Relaxed structures: Zn0.625Cd0.375Te/ZnTe on Zn0.625Cd0.375Te(001)

Each layer is strained to the substrate's lattice, and an alloy is one quasirandom cell.

Bulk Zn0.625Cd0.375Te, strained in its (001) plane (Zn0.625Cd0.375Te), relaxed in r2SCAN+rVV10:
{"group": "Pm", "cell": {"a": 8.842, "b": 8.842, "c": 12.503, "beta": 90.0}, "sites": [["Cd", "1a", 0.4933, 0, 0.5581], ["Cd", "1b", 0.0064, 0.5, 0.5576], ["Cd", "1b", 0.4925, 0.5, 0.5577], ["Cd", "1b", 0.4978, 0.5, 0.067], ["Cd", "2c", 0.754, 0.245, 0.818], ["Te", "1a", 0.2369, 0, 0.693], ["Te", "1a", 0.2498, 0, 0.1873], ["Te", "1a", 0.7503, 0, 0.1833], ["Te", "1a", 0.7619, 0, 0.677], ["Te", "1b", 0.2385, 0.5, 0.1965], ["Te", "1b", 0.2492, 0.5, 0.7034], ["Te", "1b", 0.7492, 0.5, 0.6871], ["Te", "1b", 0.7632, 0.5, 0.1925], ["Te", "2c", 0.0021, 0.2377, 0.4299], ["Te", "2c", 0.0106, 0.2499, 0.9496], ["Te", "2c", 0.4884, 0.2374, 0.9401], ["Te", "2c", 0.4995, 0.2498, 0.4198], ["Zn", "1a", 0.0034, 0, 0.0672], ["Zn", "1a", 0.0055, 0, 0.5577], ["Zn", "1a", 0.4964, 0, 0.067], ["Zn", "1b", 0.0044, 0.5, 0.0675], ["Zn", "2c", 0.2446, 0.2452, 0.8175], ["Zn", "2c", 0.2461, 0.2454, 0.3079], ["Zn", "2c", 0.7555, 0.2456, 0.3074]]}

Bulk ZnTe, strained in its (001) plane (ZnTe), relaxed in r2SCAN+rVV10:
{"group": "I-4m2", "cell": {"a": 4.421, "c": 5.895}, "sites": [["Te", "2d", 0, 0.5, 0.75], ["Zn", "2a", 0, 0, 0]]}

A superlattice of the two layers (7 Cd, 48 Te and 41 Zn atoms), relaxed in r2SCAN:
96
Lattice="8.8417 0 0 0 8.8417 0 0 0 36.4404" pbc="T T T"
Zn 4.427 0 0.81
Zn 8.838 0 0.793
Zn 8.839 4.421 0.821
Cd 4.43 4.421 0.86
Te 2.204 0 2.276
Te 6.64 0 2.307
Te 2.093 4.421 2.415
Te 6.753 4.421 2.446
Zn 2.17 2.166 3.825
Zn 2.17 6.676 3.825
Zn 6.676 2.166 3.861
Zn 6.676 6.676 3.861
Te 4.4 2.206 5.256
Te 4.4 6.636 5.256
Te 0.027 2.102 5.382
Te 0.027 6.74 5.382
Zn 0.051 0 6.986
Cd 4.351 0 7.002
Cd 0.059 4.421 6.992
Cd 4.341 4.421 6.992
Te 6.737 0 8.487
Te 6.621 4.421 8.616
Te 2.087 0 8.698
Te 2.199 4.421 8.832
Zn 2.158 2.166 10.267
Cd 6.674 2.164 10.266
Zn 2.158 6.675 10.267
Cd 6.674 6.678 10.266
Te 4.319 2.088 11.794
Te 4.319 6.754 11.794
Te 0.097 2.206 11.936
Te 0.097 6.636 11.936
Zn 0.039 0 13.429
Zn 4.381 0 13.407
Zn 0.05 4.421 13.421
Cd 4.398 4.421 13.362
Te 6.626 0 14.869
Te 6.724 4.421 14.943
Te 2.216 0 14.955
Te 2.138 4.421 15.027
Zn 6.647 2.19 16.403
Zn 6.647 6.652 16.403
Zn 2.205 2.19 16.459
Zn 2.205 6.651 16.459
Te 4.44 2.208 17.903
Te 8.831 2.197 17.929
Te 4.44 6.634 17.903
Te 8.831 6.645 17.929
Zn 4.431 0 19.398
Zn 8.836 0 19.414
Zn 4.429 4.421 19.389
Zn 8.836 4.421 19.4
Te 2.219 0 20.878
Te 6.628 0 20.895
Te 2.214 4.421 20.869
Te 6.63 4.421 20.885
Zn 2.214 2.211 22.363
Zn 6.631 2.211 22.376
Zn 2.214 6.631 22.363
Zn 6.631 6.631 22.376
Te 0.005 2.212 23.852
Te 4.42 2.212 23.856
Te 0.005 6.63 23.852
Te 4.42 6.63 23.856
Zn 0.002 0 25.34
Zn 4.421 0 25.342
Zn 0.002 4.421 25.341
Zn 4.421 4.421 25.342
Te 2.212 0 26.825
Te 6.632 0 26.823
Te 2.213 4.421 26.823
Te 6.631 4.421 26.821
Zn 2.213 2.212 28.308
Zn 6.631 2.212 28.307
Zn 2.213 6.63 28.308
Zn 6.631 6.63 28.307
Te 0.001 2.216 29.783
Te 4.422 2.212 29.792
Te 0.001 6.625 29.783
Te 4.422 6.63 29.792
Zn 0.002 0 31.25
Zn 4.421 0 31.274
Zn 0.003 4.421 31.275
Zn 4.421 4.421 31.278
Te 2.195 0 32.74
Te 6.65 0 32.735
Te 2.211 4.421 32.767
Te 6.634 4.421 32.761
Zn 2.193 2.2 34.239
Zn 6.653 2.201 34.229
Zn 2.193 6.642 34.239
Zn 6.653 6.641 34.229
Te 4.428 2.124 35.679
Te 4.428 6.718 35.679
Te 8.839 2.218 35.752
Te 8.839 6.624 35.752
